Relaxed structures from a DFT study of C on O's site in HfZrO4 (P-1)

They can include metastable forms and reference structures, such as a clean host or a free molecule. Learned potentials proposed many of the starting structures, and made any amorphous part.

A periodic cell (CHf12O47Zr12), relaxed in r2SCAN:
72
Lattice="-6.0065 5.1987 -5.2178 -6.0416 -5.2094 -5.2139 -3.3502 0.0228 10.493" pbc="T T T"
O -8.53 -0.903 -7.035
Zr -10.227 0.178 -6.706
Hf -7.39 -2.42 -6.307
Hf -7.367 2.843 -6.311
O -9.03 1.691 -5.944
O -10.959 -1.31 -5.312
O -6.223 1.325 -5.175
O -6.306 -3.902 -5.061
O -11.328 1.228 -5.006
O -8.169 -1.698 -4.424
O -8.058 3.43 -4.368
Hf -9.829 -2.835 -4.136
Hf -4.787 -2.773 -4.07
Hf -9.776 2.403 -4.058
Zr -6.926 -0.15 -3.87
Zr -12.079 -0.266 -3.655
O -8.679 0.839 -3.294
O -10.448 -1.341 -2.685
O -5.291 3.874 -2.72
C -5.643 -1.322 -2.623
O -5.838 1.475 -2.558
O -5.844 -3.986 -2.409
O -11.002 1.378 -2.412
O -2.572 -0.891 -1.782
O -6.769 -0.741 -1.785
O -7.654 4.312 -1.757
O -12.778 -0.871 -1.748
Zr -4.379 0.2 -1.511
Zr -14.504 0.251 -1.453
Zr -9.505 0.31 -1.465
Hf -6.466 2.815 -1.087
Hf -6.379 -2.591 -0.939
O -8.23 -3.402 -0.818
O -8.188 1.693 -0.759
O -3.061 1.731 -0.789
O -10.012 -1.236 -0.098
O -4.839 -1.325 0.015
O -5.401 1.274 0.125
O -10.544 1.321 0.157
O -12.346 -1.701 0.834
O -7.247 -1.725 0.827
O -7.24 3.472 0.834
Hf -8.963 -2.788 1.132
Hf -8.951 2.411 1.132
Zr -6.028 -0.229 1.534
Zr -0.882 -0.212 1.543
Zr -11.185 -0.187 1.564
O -7.774 -4.305 1.82
O -7.767 0.898 1.812
O -2.629 0.873 1.819
O -12.89 0.944 1.886
O -9.597 -1.335 2.506
O -4.444 -1.348 2.575
O -9.581 3.876 2.553
O -4.941 1.366 2.744
O -10.082 -3.835 2.788
O -10.081 1.392 2.753
O -6.773 -0.857 3.44
Zr -3.371 0.228 3.732
Zr -8.483 0.261 3.71
Hf -5.643 -2.334 4.214
Hf -5.553 2.819 4.168
O -7.339 -3.437 4.49
O -7.257 1.75 4.455
O -9.159 -1.248 5.081
O -4.05 -1.252 5.171
O -9.131 3.977 5.154
O -4.479 1.311 5.377
O -6.411 -1.672 6.079
Hf -8.025 2.433 6.357
Zr -5.183 -0.189 6.818
O -6.867 0.942 7.092

A periodic cell (CHf12O47Zr12, charge +2), relaxed in r2SCAN:
72
Lattice="-6.0065 5.1987 -5.2178 -6.0416 -5.2094 -5.2139 -3.3502 0.0228 10.493" pbc="T T T"
O -8.509 -0.852 -6.925
Zr -10.257 0.209 -6.71
Hf -7.465 -2.494 -6.292
Hf -7.392 2.827 -6.326
O -9.094 1.759 -6.014
O -10.92 -1.281 -5.291
O -6.263 -3.887 -5.122
O -6.322 1.325 -5.135
O -11.416 1.254 -5.05
O -8.081 -1.769 -4.442
O -8.132 3.525 -4.438
Hf -9.874 -2.79 -4.096
Hf -9.843 2.409 -4.126
Zr -7.037 -0.122 -3.721
C -4.851 -0.74 -3.64
Zr -12.054 -0.232 -3.62
O -8.673 0.987 -3.33
O -10.422 -1.353 -2.656
O -5.347 3.962 -2.721
O -5.753 -3.611 -2.481
O -5.776 1.499 -2.478
O -10.949 1.338 -2.443
O -7.482 -0.877 -1.806
O -2.557 -0.829 -1.822
O -7.633 4.376 -1.78
O -12.741 -0.849 -1.666
Zr -14.5 0.222 -1.462
Zr -4.348 0.19 -1.489
Zr -9.361 0.22 -1.442
Hf -6.473 2.873 -1.049
Hf -6.599 -2.491 -0.934
O -3.128 1.744 -0.928
O -8.281 -3.489 -0.7
O -8.133 1.715 -0.748
O -4.984 -1.304 -0.19
O -10.019 -1.314 0.004
O -10.452 1.214 0.139
O -5.361 1.268 0.159
O -7.266 -1.771 0.932
O -7.199 3.461 0.874
O -12.303 -1.916 1.019
Hf -8.934 2.381 1.117
Hf -9.007 -2.844 1.21
Zr -0.943 -0.174 1.511
Zr -11.116 -0.255 1.636
Zr -6.062 -0.21 1.557
O -12.871 0.735 1.837
O -2.637 0.935 1.809
O -7.799 -4.353 1.857
O -7.765 0.877 1.857
O -4.458 -1.336 2.476
O -9.564 3.838 2.554
O -9.547 -1.402 2.725
O -10.151 -3.895 2.761
O -10.076 1.353 2.759
O -4.959 1.386 2.76
O -6.707 -0.816 3.54
Zr -3.399 0.215 3.717
Zr -8.444 0.304 3.757
Hf -5.555 -2.406 4.144
Hf -5.556 2.804 4.22
O -7.301 -3.43 4.424
O -7.333 1.843 4.457
O -3.942 -1.29 5.108
O -9.135 3.948 5.179
O -4.536 1.237 5.387
O -8.795 -1.073 5.544
O -6.079 -1.968 6.118
Hf -8.125 2.498 6.341
Hf -7.888 -2.891 6.355
Zr -5.087 -0.292 6.75
O -7.242 0.354 6.742

A periodic cell (CHf12O47Zr12, charge +4), relaxed in r2SCAN:
72
Lattice="-6.0065 5.1987 -5.2178 -6.0416 -5.2094 -5.2139 -3.3502 0.0228 10.493" pbc="T T T"
O -8.55 -0.837 -6.97
Zr -10.282 0.219 -6.722
Hf -7.401 -2.356 -6.284
Hf -7.379 2.784 -6.31
O -9.107 1.759 -6.035
O -10.938 -1.288 -5.3
O -6.321 -3.992 -5.129
O -11.421 1.247 -5.069
O -6.3 1.289 -5.116
O -8.129 -1.744 -4.4
O -8.132 3.457 -4.418
Hf -9.862 -2.778 -4.071
Hf -9.849 2.381 -4.143
Zr -12.069 -0.256 -3.658
Zr -7.019 -0.153 -3.744
O -8.675 0.863 -3.419
O -10.443 -1.358 -2.659
O -5.385 3.91 -2.71
O -5.83 -3.604 -2.494
O -10.93 1.338 -2.473
O -5.69 1.344 -2.489
O -7.382 -0.868 -1.832
O -2.494 -0.816 -1.81
O -7.668 4.333 -1.754
O -12.733 -0.863 -1.694
Zr -9.355 0.186 -1.463
Zr -14.442 0.194 -1.44
Zr -4.246 0.263 -1.327
Hf -6.464 2.829 -1.053
Hf -6.591 -2.487 -0.898
O -8.16 1.695 -0.778
O -3.072 1.766 -0.831
O -8.28 -3.462 -0.726
O -4.933 -1.295 -0.148
O -10.021 -1.275 -0.035
O -10.524 1.279 0.126
O -5.374 1.287 0.189
O -7.221 3.448 0.837
O -7.237 -1.762 0.934
O -12.331 -1.856 0.973
Hf -8.914 2.338 1.114
Hf -8.973 -2.776 1.192
Zr -1.006 -0.242 1.534
Zr -11.173 -0.213 1.582
Zr -6.049 -0.197 1.595
O -12.938 0.846 1.811
O -2.675 0.888 1.833
O -7.811 -4.355 1.858
O -7.781 0.846 1.856
O -4.456 -1.368 2.511
O -9.606 -1.348 2.602
O -9.492 3.832 2.573
O -10.09 -3.844 2.794
O -10.098 1.367 2.752
O -4.967 1.357 2.797
O -6.74 -0.871 3.54
Zr -3.399 0.211 3.742
Zr -8.487 0.235 3.761
Hf -5.538 -2.435 4.076
Hf -5.574 2.79 4.218
O -7.271 -3.446 4.501
O -7.33 1.784 4.474
O -9.155 -1.284 5.232
O -4.112 -1.314 5.197
O -9.137 3.916 5.185
O -4.481 1.275 5.411
O -6.59 -1.522 6.228
Hf -8.176 -2.976 6.283
Hf -8.122 2.516 6.318
Zr -4.846 -0.157 6.849
O -6.981 0.537 6.806
C -7.402 -0.709 6.871

A periodic cell (CHf12O47Zr12, charge -1, atomic moments summing to 0.7 μB), relaxed in r2SCAN:
72
Lattice="-6.0065 5.1987 -5.2178 -6.0416 -5.2094 -5.2139 -3.3502 0.0228 10.493" pbc="T T T"
O -8.518 -0.863 -7.01
Zr -10.257 0.232 -6.72
Hf -7.365 -2.381 -6.298
Hf -7.337 2.815 -6.294
O -9.055 1.742 -6.003
O -10.927 -1.268 -5.316
O -6.289 -3.943 -5.115
O -11.384 1.282 -5.082
O -6.242 1.278 -5.103
O -8.121 -1.725 -4.408
O -8.086 3.452 -4.388
Hf -9.82 -2.803 -4.124
Hf -9.817 2.385 -4.106
Zr -12.052 -0.214 -3.677
Zr -6.893 -0.243 -3.65
O -8.667 0.892 -3.379
O -10.479 -1.35 -2.701
C -5.251 -1.349 -2.72
O -5.305 3.862 -2.719
O -5.858 -3.894 -2.47
O -10.982 1.367 -2.468
O -5.831 1.411 -2.481
O -12.778 -0.868 -1.751
O -7.625 4.334 -1.771
O -7.715 -0.899 -1.749
O -2.44 -0.823 -1.748
Zr -14.513 0.234 -1.482
Zr -9.382 0.24 -1.492
Zr -4.254 0.206 -1.488
Hf -6.474 -2.369 -1.086
Hf -6.45 2.829 -1.069
O -8.202 -3.454 -0.782
O -8.174 1.752 -0.772
O -3.044 1.802 -0.803
O -10.045 -1.273 -0.079
O -4.902 -1.277 -0.062
O -5.371 1.291 0.144
O -10.499 1.29 0.152
O -7.228 -1.725 0.836
O -7.202 3.471 0.838
O -12.354 -1.733 0.858
Hf -8.948 -2.802 1.118
Hf -8.926 2.403 1.12
Zr -6.03 -0.208 1.55
Zr -0.89 -0.218 1.522
Zr -11.158 -0.213 1.561
O -7.787 -4.329 1.804
O -12.886 0.871 1.848
O -7.759 0.893 1.828
O -2.63 0.877 1.798
O -9.57 -1.332 2.527
O -4.439 -1.346 2.529
O -9.543 3.859 2.534
O -10.076 -3.815 2.764
O -10.067 1.379 2.772
O -4.932 1.369 2.757
O -6.744 -0.848 3.469
Zr -3.348 0.237 3.73
Zr -8.486 0.244 3.757
Hf -5.583 -2.369 4.167
Hf -5.567 2.83 4.166
O -7.3 -3.448 4.401
O -7.281 1.758 4.459
O -9.127 -1.26 5.132
O -3.991 -1.26 5.137
O -9.113 3.944 5.161
O -4.48 1.29 5.371
O -6.297 -1.747 6.059
Hf -8.055 -2.834 6.348
Hf -8.04 2.405 6.37
Zr -5.149 -0.211 6.789
O -6.862 0.898 7.062

A periodic cell (CHf12O47Zr12, charge +1, atomic moments summing to 0.7 μB), relaxed in r2SCAN:
72
Lattice="-6.0065 5.1987 -5.2178 -6.0416 -5.2094 -5.2139 -3.3502 0.0228 10.493" pbc="T T T"
O -8.524 -0.891 -7.03
Zr -10.222 0.178 -6.708
Hf -7.356 -2.397 -6.32
Hf -7.353 2.839 -6.319
O -9.031 1.703 -5.958
O -10.95 -1.31 -5.31
O -6.225 1.358 -5.184
O -6.301 -3.898 -5.073
O -11.311 1.216 -4.994
O -8.164 -1.684 -4.454
O -8.064 3.453 -4.386
Hf -9.83 -2.812 -4.117
Hf -4.756 -2.808 -4.109
Hf -9.774 2.427 -4.064
Zr -6.988 -0.093 -3.931
Zr -12.078 -0.27 -3.645
O -8.696 0.875 -3.311
O -10.436 -1.337 -2.68
O -5.302 3.859 -2.71
C -5.817 -1.312 -2.572
O -5.837 1.404 -2.532
O -5.828 -3.923 -2.424
O -11 1.382 -2.403
O -7.041 -0.951 -1.946
O -2.572 -0.893 -1.794
O -7.647 4.312 -1.763
O -12.773 -0.874 -1.74
Zr -14.504 0.239 -1.454
Zr -9.497 0.305 -1.464
Zr -4.257 0.259 -1.485
Hf -6.463 2.809 -1.083
Hf -6.383 -2.608 -0.853
O -8.218 -3.442 -0.768
O -8.17 1.674 -0.759
O -3.044 1.744 -0.788
O -10.007 -1.242 -0.09
O -4.86 -1.294 -0.017
O -5.373 1.279 0.125
O -10.533 1.315 0.155
O -7.234 3.471 0.827
O -12.34 -1.714 0.852
O -7.246 -1.717 0.854
Hf -8.966 -2.799 1.144
Hf -8.945 2.408 1.129
Zr -6.017 -0.209 1.548
Zr -0.887 -0.204 1.546
Zr -11.17 -0.192 1.562
O -7.764 -4.303 1.839
O -7.751 0.907 1.82
O -2.622 0.891 1.821
O -12.895 0.926 1.868
O -9.59 -1.338 2.52
O -9.578 3.877 2.549
O -4.44 -1.34 2.564
O -10.073 1.391 2.748
O -4.934 1.374 2.749
O -10.084 -3.839 2.784
O -6.76 -0.851 3.453
Zr -3.362 0.226 3.733
Zr -8.463 0.268 3.709
Hf -5.632 -2.339 4.206
Hf -5.549 2.818 4.178
O -7.337 -3.436 4.505
O -7.253 1.752 4.469
O -9.149 -1.232 5.092
O -4.049 -1.261 5.168
O -9.126 3.98 5.161
O -4.483 1.304 5.38
O -6.415 -1.673 6.09
Hf -8.021 2.438 6.36
Zr -5.162 -0.191 6.796
O -6.874 0.922 7.097

A periodic cell (CHf12O47Zr12, charge +3, atomic moments summing to 0.7 μB), relaxed in r2SCAN:
72
Lattice="-6.0065 5.1987 -5.2178 -6.0416 -5.2094 -5.2139 -3.3502 0.0228 10.493" pbc="T T T"
O -8.565 -0.929 -7.021
Zr -10.261 0.203 -6.733
Hf -7.377 -2.376 -6.266
Hf -7.288 2.72 -6.278
O -9.015 1.648 -5.981
O -10.958 -1.282 -5.305
O -6.321 -3.997 -5.142
O -11.388 1.275 -5.08
O -6.247 1.296 -5.116
O -8.168 3.552 -4.531
O -8.17 -1.692 -4.423
Hf -9.837 2.414 -4.171
Hf -9.849 -2.8 -4.073
Zr -7.035 -0.136 -3.756
Zr -12.065 -0.238 -3.671
O -8.65 0.935 -3.388
C -3.747 -1.559 -2.875
O -10.445 -1.339 -2.67
O -5.365 3.862 -2.71
O -5.868 -3.732 -2.508
O -10.923 1.342 -2.469
O -5.817 1.331 -2.494
O -2.803 -1.145 -1.967
O -7.413 -0.891 -1.862
O -12.791 -0.908 -1.779
O -7.7 4.281 -1.815
Zr -14.491 0.185 -1.472
Zr -9.341 0.21 -1.464
Zr -4.305 0.359 -1.43
Hf -6.496 2.844 -1.053
Hf -6.546 -2.488 -0.948
O -8.216 -3.503 -0.708
O -8.177 1.702 -0.736
O -2.999 1.672 -0.717
O -4.949 -1.263 -0.176
O -9.98 -1.258 -0.055
O -10.519 1.299 0.149
O -5.396 1.325 0.16
O -12.329 -1.712 0.836
O -7.276 3.515 0.809
O -7.234 -1.734 0.886
Hf -8.951 2.391 1.141
Hf -8.939 -2.78 1.181
Zr -0.951 -0.243 1.519
Zr -11.144 -0.219 1.58
Zr -6.045 -0.188 1.556
O -12.912 0.816 1.827
O -7.775 -4.308 1.868
O -7.76 0.896 1.873
O -2.623 0.925 1.868
O -4.46 -1.357 2.482
O -9.568 -1.354 2.614
O -9.662 3.892 2.573
O -10.099 -3.844 2.786
O -10.053 1.351 2.775
O -4.949 1.361 2.767
O -6.731 -0.894 3.518
Zr -3.381 0.22 3.72
Zr -8.434 0.208 3.784
Hf -5.535 -2.442 4.086
Hf -5.56 2.838 4.176
O -7.262 -3.47 4.489
O -7.253 1.724 4.505
O -4.144 -1.268 5.158
O -9.116 3.909 5.16
O -9.147 -1.288 5.293
O -4.457 1.336 5.366
Hf -8.123 -2.978 6.286
O -6.513 -1.568 6.346
Hf -7.996 2.44 6.366
Zr -5.051 -0.025 6.75
O -6.78 1.009 7.177

A periodic cell (CHf12O47Zr12, charge -2), relaxed in r2SCAN:
72
Lattice="-6.0065 5.1987 -5.2178 -6.0416 -5.2094 -5.2139 -3.3502 0.0228 10.493" pbc="T T T"
O -8.544 -0.898 -7.026
Zr -10.259 0.235 -6.715
Hf -7.376 -2.398 -6.31
Hf -7.34 2.809 -6.294
O -9.017 1.692 -6.006
O -10.903 -1.27 -5.317
O -6.277 -3.934 -5.1
O -11.405 1.228 -5.091
O -6.234 1.264 -5.115
O -8.114 -1.742 -4.42
O -8.037 3.429 -4.372
Hf -9.828 -2.826 -4.116
Hf -9.864 2.467 -4.14
Zr -12.039 -0.214 -3.679
Zr -6.942 -0.214 -3.704
O -8.665 0.848 -3.412
O -5.361 -1.342 -2.781
O -10.473 -1.355 -2.705
O -5.296 3.843 -2.716
O -5.81 -3.838 -2.486
O -10.986 1.367 -2.462
O -5.851 1.368 -2.497
O -7.668 -0.877 -1.79
O -2.471 -0.871 -1.789
O -7.598 4.356 -1.758
O -12.77 -0.866 -1.743
Zr -14.499 0.23 -1.465
Zr -9.357 0.241 -1.513
Zr -4.281 0.198 -1.467
Hf -6.436 2.821 -1.068
Hf -6.428 -2.332 -1.026
O -3.032 1.734 -0.777
O -8.183 1.775 -0.79
O -8.206 -3.479 -0.742
O -10.053 -1.265 -0.094
C -4.875 -1.245 -0.062
O -5.401 1.394 0.149
O -10.493 1.292 0.155
O -12.36 -1.731 0.848
O -7.314 -1.694 0.84
O -7.208 3.49 0.833
Hf -8.943 -2.809 1.111
Hf -8.917 2.395 1.129
Zr -5.959 -0.238 1.503
Zr -0.884 -0.22 1.538
Zr -11.164 -0.211 1.554
O -7.776 -4.318 1.841
O -12.883 0.896 1.84
O -7.778 0.884 1.808
O -2.6 0.888 1.826
O -9.601 -1.346 2.528
O -4.404 -1.359 2.623
O -9.53 3.852 2.551
O -10.082 -3.838 2.78
O -10.077 1.369 2.77
O -4.905 1.37 2.756
O -6.757 -0.892 3.468
Zr -8.461 0.228 3.715
Zr -3.339 0.237 3.751
Hf -5.572 -2.371 4.182
Hf -5.559 2.828 4.159
O -7.287 1.764 4.434
O -7.303 -3.454 4.464
O -9.148 -1.272 5.124
O -4.009 -1.252 5.179
O -9.102 3.947 5.161
O -4.506 1.295 5.372
O -6.332 -1.735 6.081
Hf -8.068 -2.791 6.361
Hf -8.035 2.391 6.358
Zr -5.145 -0.206 6.798
O -6.865 0.887 7.013

A periodic cell (CHf12O47Zr12), relaxed in r2SCAN:
72
Lattice="-6.0065 5.1987 -5.2178 -6.0416 -5.2094 -5.2139 -3.3502 0.0228 10.493" pbc="T T T"
O -8.52 -0.91 -7.028
Zr -10.247 0.194 -6.724
Hf -7.391 -2.422 -6.299
Hf -7.38 2.794 -6.276
O -9.069 1.699 -5.986
O -10.901 -1.291 -5.315
O -6.289 -3.953 -5.121
O -11.39 1.174 -5.146
O -6.257 1.274 -5.088
O -8.11 -1.721 -4.429
O -8.154 3.47 -4.391
Hf -9.798 -2.776 -4.095
Hf -9.925 2.41 -4.109
Zr -12.058 -0.211 -3.696
Zr -6.938 -0.202 -3.698
O -8.659 0.891 -3.397
O -5.36 -1.385 -2.786
O -10.498 -1.319 -2.697
O -5.324 3.808 -2.719
O -5.812 -3.908 -2.553
O -10.984 1.375 -2.477
O -5.86 1.32 -2.438
O -7.71 -0.93 -1.8
O -2.58 -0.93 -1.777
O -12.802 -0.868 -1.748
O -7.589 4.361 -1.738
Zr -14.523 0.217 -1.463
Zr -9.366 0.246 -1.509
Zr -4.332 0.157 -1.422
Hf -6.49 -2.456 -1.249
Hf -6.441 2.812 -1.05
O -3.043 1.689 -0.754
O -8.18 1.756 -0.768
O -8.221 -3.417 -0.661
O -10.019 -1.284 -0.065
C -5.24 -1.275 0.014
O -10.507 1.287 0.145
O -5.361 1.424 0.204
O -6.416 -1.846 0.799
O -7.232 3.492 0.847
O -12.358 -1.734 0.861
Hf -8.951 2.405 1.125
Hf -9.086 -2.893 1.153
Zr -0.915 -0.252 1.519
Zr -11.15 -0.201 1.564
Zr -5.935 0 1.672
O -7.783 -4.262 1.849
O -7.802 0.843 1.793
O -12.863 0.892 1.842
O -2.589 0.926 1.877
O -9.549 -1.376 2.519
O -4.387 -1.309 2.626
O -9.595 3.849 2.567
O -10.13 -3.863 2.773
O -10.077 1.355 2.783
O -4.867 1.417 2.829
O -6.78 -0.873 3.47
Zr -8.498 0.219 3.758
Zr -3.306 0.217 3.783
Hf -5.581 -2.361 4.159
Hf -5.588 2.871 4.186
O -7.31 -3.463 4.445
O -7.284 1.744 4.454
O -9.161 -1.272 5.13
O -4.019 -1.266 5.188
O -9.146 3.927 5.17
O -4.52 1.272 5.42
O -6.355 -1.739 6.051
Hf -8.058 -2.827 6.322
Hf -8.033 2.383 6.377
Zr -5.21 -0.248 6.825
O -6.912 0.872 7.097

A periodic cell (CHf12O47Zr12, charge +2), relaxed in r2SCAN:
72
Lattice="-6.0065 5.1987 -5.2178 -6.0416 -5.2094 -5.2139 -3.3502 0.0228 10.493" pbc="T T T"
O -8.478 -0.703 -6.843
Zr -10.354 0.116 -6.745
O -9.441 2.282 -6.321
Hf -7.32 -2.352 -6.23
O -10.958 -1.385 -5.309
O -6.282 -3.916 -5.113
O -11.352 1.14 -5.071
O -6.322 1.326 -5.115
O -8.143 3.405 -4.433
O -8.087 -1.768 -4.318
Hf -9.828 -2.803 -4.096
Hf -9.912 2.398 -4.082
Zr -12.076 -0.277 -3.652
Zr -6.997 -0.137 -3.668
O -8.723 0.858 -3.538
O -10.459 -1.352 -2.67
O -5.325 3.849 -2.696
O -5.912 -3.896 -2.513
O -5.824 1.338 -2.505
O -10.94 1.376 -2.435
O -5.013 -1.535 -2.342
O -7.599 -0.867 -1.797
O -7.663 4.265 -1.804
O -12.766 -0.854 -1.706
O -2.255 -0.628 -1.746
Zr -14.516 0.248 -1.473
Zr -9.411 0.196 -1.467
Zr -4.081 0.322 -1.516
Hf -6.585 -2.496 -1.08
Hf -6.499 2.774 -1.075
C -4.404 -1.852 -1.018
O -8.191 1.686 -0.775
O -3.02 1.893 -0.801
O -8.227 -3.562 -0.702
O -9.995 -1.27 -0.034
O -5.302 1.097 0.137
O -10.526 1.266 0.164
O -7.081 -1.741 0.807
O -7.22 3.423 0.827
O -12.327 -1.75 0.935
Hf -8.976 2.411 1.114
Hf -8.939 -2.801 1.172
Zr -0.949 -0.237 1.505
Zr -11.154 -0.19 1.615
Zr -6.147 -0.113 1.653
O -2.656 0.855 1.804
O -7.735 -4.29 1.86
O -12.937 0.804 1.854
O -7.841 0.907 1.895
O -4.525 -1.32 2.414
O -9.495 3.877 2.513
O -9.556 -1.299 2.619
O -10.04 -3.76 2.759
O -10.128 1.421 2.791
O -4.96 1.389 2.781
O -6.779 -0.819 3.558
Zr -3.378 0.209 3.715
Zr -8.536 0.27 3.831
Hf -5.616 -2.38 4.186
Hf -5.569 2.837 4.219
Hf -10.648 2.923 4.154
O -7.313 -3.437 4.493
O -7.314 1.796 4.476
O -4.023 -1.282 5.096
O -9.129 3.961 5.172
O -9.107 -1.213 5.344
O -4.469 1.31 5.389
O -6.291 -1.776 6.143
Hf -8.018 -2.862 6.371
Hf -8.038 2.42 6.361
Zr -5.117 -0.175 6.757
O -6.876 0.871 7.013

A periodic cell (CHf12O47Zr12, charge +4), relaxed in r2SCAN:
72
Lattice="-6.0065 5.1987 -5.2178 -6.0416 -5.2094 -5.2139 -3.3502 0.0228 10.493" pbc="T T T"
O -8.504 -0.758 -6.904
Zr -10.331 0.114 -6.764
Hf -7.399 -2.387 -6.257
O -9.218 2.261 -6.15
O -10.981 -1.358 -5.316
O -6.311 -3.912 -5.11
O -11.33 1.156 -5.149
O -6.3 1.285 -5.103
O -8.357 3.624 -4.648
O -8.142 -1.733 -4.373
Hf -9.853 -2.784 -4.114
Hf -10.087 2.37 -3.983
Zr -12.119 -0.251 -3.686
Zr -6.994 -0.199 -3.666
O -8.733 0.955 -3.459
O -10.533 -1.326 -2.697
O -5.319 3.875 -2.703
O -5.362 -1.345 -2.625
O -5.889 -3.886 -2.538
O -5.886 1.388 -2.506
O -11.064 1.366 -2.442
O -12.84 -0.875 -1.755
O -7.727 -0.898 -1.772
O -7.658 4.29 -1.844
O -2.469 -0.868 -1.622
Zr -9.434 0.209 -1.488
Zr -4.315 0.315 -1.544
Zr -14.506 0.278 -1.449
Hf -6.585 -2.473 -1.202
Hf -6.518 2.798 -1.066
O -8.224 1.72 -0.779
O -3.079 1.777 -0.8
O -8.232 -3.422 -0.633
C -3.222 -1.519 -0.614
O -10.043 -1.299 -0.05
O -5.36 1.207 0.133
O -10.544 1.268 0.158
O -5.974 -1.654 0.502
O -7.269 3.466 0.821
O -12.359 -1.75 0.889
Hf -8.955 2.366 1.094
Hf -9.172 -2.894 1.191
Zr -0.916 -0.153 1.52
Zr -11.195 -0.195 1.582
Zr -6.02 -0.041 1.716
O -7.829 0.786 1.8
O -7.786 -4.201 1.874
O -12.917 0.88 1.881
O -2.613 0.937 1.867
O -9.608 -1.395 2.573
O -4.419 -1.31 2.596
O -9.582 3.835 2.556
O -10.17 -3.883 2.782
O -10.046 1.32 2.758
O -4.915 1.397 2.793
O -6.809 -0.931 3.463
Zr -3.337 0.212 3.747
Zr -8.501 0.158 3.784
Hf -10.442 2.734 4.134
Hf -5.607 -2.392 4.231
Hf -5.622 2.862 4.176
O -7.325 -3.448 4.527
O -7.339 1.749 4.452
O -4.033 -1.271 5.177
O -9.172 -1.249 5.225
O -9.153 3.941 5.206
O -4.551 1.249 5.39
O -6.354 -1.727 6.138
Hf -8.077 -2.788 6.388
Hf -8.026 2.409 6.372
Zr -5.151 -0.227 6.763
O -6.881 0.877 7.093

A periodic cell (CHf12O47Zr12, charge -1, atomic moments summing to 0.7 μB), relaxed in r2SCAN:
72
Lattice="-6.0065 5.1987 -5.2178 -6.0416 -5.2094 -5.2139 -3.3502 0.0228 10.493" pbc="T T T"
O -8.532 -0.877 -7.007
Zr -10.266 0.227 -6.712
Hf -7.357 -2.383 -6.302
Hf -7.352 2.816 -6.298
O -9.062 1.735 -6.007
O -10.912 -1.281 -5.314
O -6.274 -3.931 -5.1
O -11.401 1.227 -5.077
O -6.248 1.263 -5.115
O -8.1 -1.746 -4.406
O -8.033 3.409 -4.359
Hf -9.829 -2.814 -4.109
Hf -9.827 2.401 -4.094
Zr -12.049 -0.223 -3.675
Zr -6.914 -0.228 -3.689
O -8.645 0.826 -3.408
O -10.471 -1.358 -2.697
O -5.326 -1.359 -2.731
O -5.304 3.852 -2.716
O -5.827 -3.847 -2.481
O -10.96 1.357 -2.454
O -5.844 1.377 -2.499
O -7.662 -0.897 -1.783
O -2.48 -0.856 -1.791
O -7.617 4.35 -1.763
O -12.773 -0.866 -1.745
Zr -14.503 0.233 -1.468
Zr -9.358 0.223 -1.494
Zr -4.25 0.278 -1.503
Hf -6.452 2.829 -1.07
Hf -6.467 -2.369 -1.042
O -8.18 1.758 -0.787
O -3.034 1.77 -0.789
O -8.214 -3.476 -0.743
O -10.044 -1.271 -0.08
C -4.822 -1.261 -0.107
O -5.388 1.36 0.14
O -10.495 1.289 0.158
O -12.362 -1.722 0.849
O -7.281 -1.713 0.843
O -7.212 3.483 0.829
Hf -8.954 -2.814 1.124
Hf -8.926 2.399 1.124
Zr -6.005 -0.225 1.497
Zr -0.894 -0.222 1.532
Zr -11.163 -0.208 1.563
O -7.774 -4.314 1.84
O -7.759 0.886 1.813
O -2.611 0.889 1.817
O -12.883 0.897 1.851
O -9.585 -1.338 2.539
O -9.542 3.859 2.539
O -4.435 -1.351 2.556
O -4.925 1.367 2.748
O -10.084 -3.829 2.777
O -10.067 1.376 2.771
O -6.752 -0.873 3.455
Zr -8.469 0.237 3.733
Zr -3.353 0.237 3.735
Hf -5.581 -2.374 4.172
Hf -5.562 2.828 4.164
O -7.293 1.77 4.435
O -7.301 -3.453 4.465
O -9.131 -1.266 5.149
O -4.01 -1.263 5.149
O -9.114 3.948 5.152
O -4.5 1.292 5.37
O -6.33 -1.731 6.071
Hf -8.044 2.41 6.345
Hf -8.057 -2.8 6.368
Zr -5.146 -0.207 6.786
O -6.866 0.901 7.011
